Relaxed crystal structures

Y3ScO6 (R-3), relaxed in r2SCAN0:
{"group": "R-3", "cell": {"a": 9.405, "c": 10.92}, "sites": [["Y", "18f", 0.0412, 0.2671, 0.2059], ["Sc", "3a", 0, 0, 0], ["Sc", "3b", 0, 0, 0.5], ["O", "18f", 0.0277, 0.1855, 0.8797], ["O", "18f", 0.0275, 0.2092, 0.4034]]}

Y2W3O12 (Pba2), relaxed in r2SCAN0:
{"group": "Pba2", "cell": {"a": 10.327, "b": 10.355, "c": 10.567}, "sites": [["Y", "4c", 0.1881, 0.4972, 0.7376], ["Y", "4c", 0.4945, 0.3121, 0.2624], ["W", "4c", 0.2053, 0.4892, 0.3565], ["W", "4c", 0.002, 0.2064, 0.643], ["W", "4c", 0.2432, 0.245, -0.0003], ["O", "4c", 0.1922, 0.4901, 0.5216], ["O", "4c", 0.4795, 0.3054, 0.4789], ["O", "4c", 0.1284, 0.0052, 0.3106], ["O", "4c", 0.4936, 0.1279, 0.6907], ["O", "4c", 0.1569, 0.1509, 0.6835], ["O", "4c", 0.1529, 0.3374, 0.3037], ["O", "4c", 0.3794, 0.382, 0.7185], ["O", "4c", 0.3847, 0.1166, 0.2911], ["O", "4c", 0.1233, 0.1722, 0.0935], ["O", "4c", 0.3182, 0.127, 0.9051], ["O", "4c", 0.3568, 0.3198, 0.1], ["O", "4c", 0.1706, 0.3597, 0.8996]]}

Y2W3O12 (Pbcn), relaxed in r2SCAN0:
{"group": "Pbcn", "cell": {"a": 7.381, "b": 21.114, "c": 7.354}, "sites": [["Y", "8d", 0.7991, 0.1187, 0.9299], ["W", "8d", 0.2714, 0.0715, 0.0539], ["W", "4c", 0, 0.2481, 0.25], ["O", "8d", 0.2523, 0.989, 0.0775], ["O", "8d", 0.1107, 0.0961, 0.8859], ["O", "8d", 0.2176, 0.1043, 0.2657], ["O", "8d", 0.4852, 0.0974, -0.0182], ["O", "8d", 0.9532, 0.201, 0.0593], ["O", "8d", 0.6868, 0.2021, 0.7939]]}

CsYO2 (P63/mmc), relaxed in r2SCAN0:
{"group": "P6_3/mmc", "cell": {"a": 3.519, "c": 13.597}, "sites": [["Y", "2a", 0, 0, 0], ["Cs", "2d", "1/3", "2/3", 0.75], ["O", "4f", "1/3", "2/3", 0.0821]]}

Y2W3O12 (C2/c), relaxed in r2SCAN0:
{"group": "C2/c", "cell": {"a": 17.696, "b": 6.893, "c": 9.71, "beta": 93.79}, "sites": [["Y", "8f", 0.153, 0.1337, 0.0248], ["W", "4e", 0, 0.9439, 0.25], ["W", "8f", 0.296, 0.1175, 0.3035], ["O", "8f", 0.0462, 0.0907, 0.1347], ["O", "8f", 0.0684, 0.8025, 0.3464], ["O", "8f", 0.2064, 0.0693, 0.3601], ["O", "8f", 0.28, 0.1518, 0.1188], ["O", "8f", 0.3511, 0.9126, 0.3482], ["O", "8f", 0.332, 0.3278, 0.3852]]}

Y2W3O12 (C2/c), relaxed in r2SCAN0:
{"group": "C2/c", "cell": {"a": 22.509, "b": 7.183, "c": 7.177, "beta": 106.48}, "sites": [["Y", "8f", 0.1337, 0.8426, 0.6579], ["W", "4e", 0, 0.8462, 0.25], ["W", "8f", 0.1824, 0.6845, 0.1971], ["O", "8f", 0.1734, 0.813, 0.3954], ["O", "8f", 0.1459, 0.8269, 0.9928], ["O", "8f", 0.148, 0.4653, 0.1958], ["O", "8f", 0.2608, 0.6491, 0.2141], ["O", "8f", 0.0532, 0.9841, 0.1701], ["O", "8f", 0.0471, 0.7113, 0.4385]]}

Y2W3O12 (P-1), relaxed in r2SCAN0:
{"group": "P-1", "cell": {"a": 7.167, "b": 7.25, "c": 11.688, "alpha": 106.01, "beta": 104.21, "gamma": 96.27}, "sites": [["Y", "2i", 0.1334, 0.3052, 0.2537], ["Y", "2i", 0.3155, 0.0139, 0.7188], ["W", "2i", 0.1845, 0.8779, 0.3544], ["W", "2i", 0.2908, 0.4829, 0.6307], ["W", "2i", 0.3058, 0.8824, 0.0213], ["O", "2i", 0.0112, 0.0036, 0.2794], ["O", "2i", 0.0925, 0.7155, 0.923], ["O", "2i", 0.1469, 0.6273, 0.2781], ["O", "2i", 0.1552, 0.6706, 0.6714], ["O", "2i", 0.1847, 0.9086, 0.5081], ["O", "2i", 0.22, 0.0746, 0.1093], ["O", "2i", 0.234, 0.2892, 0.688], ["O", "2i", 0.2418, 0.3899, 0.4691], ["O", "2i", 0.3955, 0.9282, 0.8933], ["O", "2i", 0.4157, 0.9892, 0.3562], ["O", "2i", 0.4286, 0.7619, 0.1203], ["O", "2i", 0.4621, 0.4083, 0.3027]]}

Y2W3O12 (P21/c), relaxed in r2SCAN:
{"group": "P2_1/n", "cell": {"a": 7.158, "b": 7.294, "c": 21.845, "beta": 89.01}, "sites": [["Y", "4e", 0.8509, 0.5176, 0.1298], ["Y", "4e", 0.1541, 0.0347, 0.1383], ["W", "4e", 0.3184, 0.5282, 0.1767], ["W", "4e", 0.6812, 0.0272, 0.1854], ["W", "4e", 0.1306, 0.8054, 0.0036], ["O", "4e", 0.1688, 0.3543, 0.1449], ["O", "4e", 0.8444, 0.2029, 0.1659], ["O", "4e", 0.5383, 0.531, 0.1395], ["O", "4e", 0.1902, 0.7297, 0.1621], ["O", "4e", 0.3549, 0.5107, 0.2564], ["O", "4e", 0.4608, 0.0738, 0.153], ["O", "4e", 0.7917, 0.8246, 0.1577], ["O", "4e", 0.6456, 0.0174, 0.2656], ["O", "4e", 0.9822, 0.6643, 0.0498], ["O", "4e", 0.3042, 0.8991, 0.0508], ["O", "4e", 0.9787, 0.046, 0.0547], ["O", "4e", 0.7589, 0.3496, 0.0476]]}

Y2W3O12 (P42/ncm), relaxed in r2SCAN0:
{"group": "P4_2/ncm", "origin": 2, "cell": {"a": 7.309, "c": 20.781}, "sites": [["Y", "8i", 0.4332, 0.4332, 0.129], ["W", "8i", 0.5454, 0.9546, 0.177], ["W", "4a", 0.75, 0.25, 0], ["O", "8i", 0.3771, 0.1229, 0.1572], ["O", "8i", 0.5603, 0.9397, 0.2609], ["O", "16j", 0.7573, 0.0246, 0.1459], ["O", "16j", 0.553, 0.2601, 0.0488]]}

ScTaO4 (C2/m), relaxed in r2SCAN0:
{"group": "C2/m", "cell": {"a": 12.836, "b": 3.883, "c": 6.795, "beta": 107.21}, "sites": [["Sc", "4i", 0.1967, 0, 0.2981], ["Ta", "4i", 0.1022, 0, 0.7144], ["O", "4i", 0.1354, 0, -0.0074], ["O", "4i", 0.2495, 0, 0.6462], ["O", "4i", 0.0525, 0, 0.3697], ["O", "4i", 0.3703, 0, 0.3032]]}
